Relaxed structures: CaMg7O8

In CaMg7O8, every Ca atom was replaced by Sr or Cd. Each began in the structure of CaMg7O8, and the atoms and the lattice relaxed within its symmetry.

CaMg7O8 (P3m1), relaxed in r2SCAN (our DFT code):
{"group": "P3m1", "cell": {"a": 6.728, "c": 5.063}, "sites": [["Ca", "1a", 0, 0, 0.9779], ["Mg", "1b", "1/3", "2/3", 0.4869], ["Mg", "3d", 0.3425, 0.1713, 0.4914], ["Mg", "3d", 0.5004, 0.0009, 0.9881], ["O", "1a", 0, 0, 0.4321], ["O", "1b", "1/3", "2/3", 0.8849], ["O", "3d", 0.0023, 0.5012, 0.382], ["O", "3d", 0.3609, 0.1804, 0.8797]]}

CaMg7O8 (P3m1), relaxed in BEEF-vdW (VASP):
{"group": "P3m1", "cell": {"a": 6.768, "c": 5.209}, "sites": [["Ca", "1a", 0, 0, 0.9854], ["Mg", "1b", "1/3", "2/3", 0.4894], ["Mg", "3d", 0.3421, 0.1711, 0.4949], ["Mg", "3d", 0.5007, 0.0015, 0.9905], ["O", "1a", 0, 0, 0.4284], ["O", "1b", "1/3", "2/3", 0.8815], ["O", "3d", 0.0019, 0.501, 0.3784], ["O", "3d", 0.36, 0.18, 0.8763]]}

CaMg7O8 (P3m1), relaxed in r2SCAN+D3(BJ) (our DFT code):
{"group": "P3m1", "cell": {"a": 6.739, "c": 4.964}, "sites": [["Ca", "1a", 0, 0, 0.9718], ["Mg", "1b", "1/3", "2/3", 0.4839], ["Mg", "3d", 0.3427, 0.1714, 0.4876], ["Mg", "3d", 0.5002, 0.0003, 0.9851], ["O", "1a", 0, 0, 0.4347], ["O", "1b", "1/3", "2/3", 0.8884], ["O", "3d", 0.0027, 0.5013, 0.3858], ["O", "3d", 0.3612, 0.1806, 0.8836]]}

CaMg7O8 (P3m1), relaxed in r2SCAN0+SOC (our DFT code):
{"group": "P3m1", "cell": {"a": 6.703, "c": 5.012}, "sites": [["Ca", "1a", 0, 0, 0.9756], ["Mg", "1b", "1/3", "2/3", 0.486], ["Mg", "3d", 0.3429, 0.1714, 0.4905], ["Mg", "3d", 0.5005, 0.0009, 0.9872], ["O", "1a", 0, 0, 0.4335], ["O", "1b", "1/3", "2/3", 0.8858], ["O", "3d", 0.0024, 0.5012, 0.3829], ["O", "3d", 0.3614, 0.1807, 0.8807]]}

CaMg7O8 (P3m1), relaxed in HSE06 (VASP):
{"group": "P3m1", "cell": {"a": 6.713, "c": 5.095}, "sites": [["Ca", "1a", 0, 0, 0.9804], ["Mg", "1b", "1/3", "2/3", 0.4879], ["Mg", "3d", 0.3426, 0.1713, 0.493], ["Mg", "3d", 0.5006, 0.0012, 0.989], ["O", "1a", 0, 0, 0.4311], ["O", "1b", "1/3", "2/3", 0.8835], ["O", "3d", 0.0022, 0.5011, 0.3805], ["O", "3d", 0.3608, 0.1804, 0.8783]]}

CaMg7O8 (P3m1), relaxed in optB88-vdW (SIESTA):
{"group": "P3m1", "cell": {"a": 6.815, "c": 5.112}, "sites": [["Ca", "1a", 0, 0, 0.9784], ["Mg", "1b", "1/3", "2/3", 0.4864], ["Mg", "3d", 0.3422, 0.1711, 0.4903], ["Mg", "3d", 0.5004, 0.0008, 0.9874], ["O", "1a", 0, 0, 0.4298], ["O", "1b", "1/3", "2/3", 0.8858], ["O", "3d", 0.0023, 0.5011, 0.3829], ["O", "3d", 0.3588, 0.1794, 0.8809]]}

SrMg7O8 (P3m1), relaxed in PBEsol (our DFT code):
{"group": "P3m1", "cell": {"a": 6.766, "c": 5.2}, "sites": [["Mg", "1b", "1/3", "2/3", 0.4873], ["Mg", "3d", 0.3461, 0.173, 0.4965], ["Mg", "3d", 0.5009, 0.0019, 0.9889], ["O", "1a", 0, 0, 0.4529], ["O", "1b", "1/3", "2/3", 0.8798], ["O", "3d", 0.0028, 0.5014, 0.3753], ["O", "3d", 0.3723, 0.1861, 0.8715], ["Sr", "1a", 0, 0, 0.9884]]}

SrMg7O8 (P3m1), relaxed in BEEF-vdW (VASP):
{"group": "P3m1", "cell": {"a": 6.82, "c": 5.308}, "sites": [["Mg", "1b", "1/3", "2/3", 0.4882], ["Mg", "3d", 0.3461, 0.1731, 0.4993], ["Mg", "3d", 0.5015, 0.003, 0.9899], ["O", "1a", 0, 0, 0.4531], ["O", "1b", "1/3", "2/3", 0.8776], ["O", "3d", 0.0023, 0.5011, 0.3729], ["O", "3d", 0.3731, 0.1865, 0.8692], ["Sr", "1a", 0, 0, 0.9924]]}

SrMg7O8 (P3m1), relaxed in r2SCAN+D3(BJ) (our DFT code):
{"group": "P3m1", "cell": {"a": 6.727, "c": 5.184}, "sites": [["Mg", "1b", "1/3", "2/3", 0.4873], ["Mg", "3d", 0.3464, 0.1732, 0.4971], ["Mg", "3d", 0.501, 0.0019, 0.9889], ["O", "1a", 0, 0, 0.4559], ["O", "1b", "1/3", "2/3", 0.8791], ["O", "3d", 0.0028, 0.5014, 0.3744], ["O", "3d", 0.3739, 0.1869, 0.8705], ["Sr", "1a", 0, 0, 0.9902]]}

SrMg7O8 (P3m1), relaxed in r2SCAN0+SOC (our DFT code):
{"group": "P3m1", "cell": {"a": 6.715, "c": 5.178}, "sites": [["Mg", "1b", "1/3", "2/3", 0.4873], ["Mg", "3d", 0.3465, 0.1733, 0.4977], ["Mg", "3d", 0.5012, 0.0025, 0.9889], ["O", "1a", 0, 0, 0.4557], ["O", "1b", "1/3", "2/3", 0.8789], ["O", "3d", 0.0026, 0.5013, 0.3741], ["O", "3d", 0.3739, 0.1869, 0.8704], ["Sr", "1a", 0, 0, 0.9899]]}

SrMg7O8 (P3m1), relaxed in HSE06 (VASP):
{"group": "P3m1", "cell": {"a": 6.748, "c": 5.219}, "sites": [["Mg", "1b", "1/3", "2/3", 0.4879], ["Mg", "3d", 0.3464, 0.1732, 0.4982], ["Mg", "3d", 0.5013, 0.0027, 0.9893], ["O", "1a", 0, 0, 0.4538], ["O", "1b", "1/3", "2/3", 0.8787], ["O", "3d", 0.0026, 0.5013, 0.3739], ["O", "3d", 0.3734, 0.1867, 0.8701], ["Sr", "1a", 0, 0, 0.9903]]}

SrMg7O8 (P3m1), relaxed in optB88-vdW (SIESTA):
{"group": "P3m1", "cell": {"a": 6.838, "c": 5.268}, "sites": [["Mg", "1b", "1/3", "2/3", 0.4876], ["Mg", "3d", 0.3462, 0.1731, 0.4968], ["Mg", "3d", 0.501, 0.0021, 0.989], ["O", "1a", 0, 0, 0.4532], ["O", "1b", "1/3", "2/3", 0.8796], ["O", "3d", 0.0027, 0.5014, 0.3747], ["O", "3d", 0.3723, 0.1862, 0.8711], ["Sr", "1a", 0, 0, 0.9899]]}

CdMg7O8 (P3m1), relaxed in r2SCAN (our DFT code):
{"group": "P3m1", "cell": {"a": 6.644, "c": 5.157}, "sites": [["Cd", "1a", 0, 0, 0.9892], ["Mg", "1b", "1/3", "2/3", 0.4916], ["Mg", "3d", 0.0015, 0.5008, 0.9934], ["Mg", "3d", 0.3396, 0.1698, 0.4932], ["O", "1a", 0, 0, 0.4216], ["O", "1b", "1/3", "2/3", 0.8809], ["O", "3d", 0.0019, 0.5009, 0.3791], ["O", "3d", 0.3597, 0.1798, 0.8749]]}

CdMg7O8 (P3m1), relaxed in PBEsol (our DFT code):
{"group": "P3m1", "cell": {"a": 6.656, "c": 5.158}, "sites": [["Cd", "1a", 0, 0, 0.9886], ["Mg", "1b", "1/3", "2/3", 0.4917], ["Mg", "3d", 0.002, 0.501, 0.9935], ["Mg", "3d", 0.3391, 0.1695, 0.4924], ["O", "1a", 0, 0, 0.4194], ["O", "1b", "1/3", "2/3", 0.8814], ["O", "3d", 0.0019, 0.5009, 0.3799], ["O", "3d", 0.3587, 0.1794, 0.8755]]}

CdMg7O8 (P3m1), relaxed in BEEF-vdW (VASP):
{"group": "P3m1", "cell": {"a": 6.714, "c": 5.26}, "sites": [["Cd", "1a", 0, 0, 0.9921], ["Mg", "1b", "1/3", "2/3", 0.4924], ["Mg", "3d", 0.0013, 0.5007, 0.9943], ["Mg", "3d", 0.3398, 0.1699, 0.4946], ["O", "1a", 0, 0, 0.4229], ["O", "1b", "1/3", "2/3", 0.8795], ["O", "3d", 0.0017, 0.5009, 0.3775], ["O", "3d", 0.3612, 0.1806, 0.8729]]}

CdMg7O8 (P3m1), relaxed in r2SCAN+D3(BJ) (our DFT code):
{"group": "P3m1", "cell": {"a": 6.625, "c": 5.122}, "sites": [["Cd", "1a", 0, 0, 0.9883], ["Mg", "1b", "1/3", "2/3", 0.4911], ["Mg", "3d", 0.0018, 0.5009, 0.9929], ["Mg", "3d", 0.3397, 0.1699, 0.4925], ["O", "1a", 0, 0, 0.4226], ["O", "1b", "1/3", "2/3", 0.8814], ["O", "3d", 0.002, 0.501, 0.3797], ["O", "3d", 0.36, 0.18, 0.8755]]}

CdMg7O8 (P3m1), relaxed in HSE06 (VASP):
{"group": "P3m1", "cell": {"a": 6.64, "c": 5.169}, "sites": [["Cd", "1a", 0, 0, 0.9903], ["Mg", "1b", "1/3", "2/3", 0.4919], ["Mg", "3d", 0.0012, 0.5006, 0.9936], ["Mg", "3d", 0.3397, 0.1699, 0.4939], ["O", "1a", 0, 0, 0.4211], ["O", "1b", "1/3", "2/3", 0.8806], ["O", "3d", 0.0018, 0.5009, 0.3786], ["O", "3d", 0.3597, 0.1798, 0.8744]]}
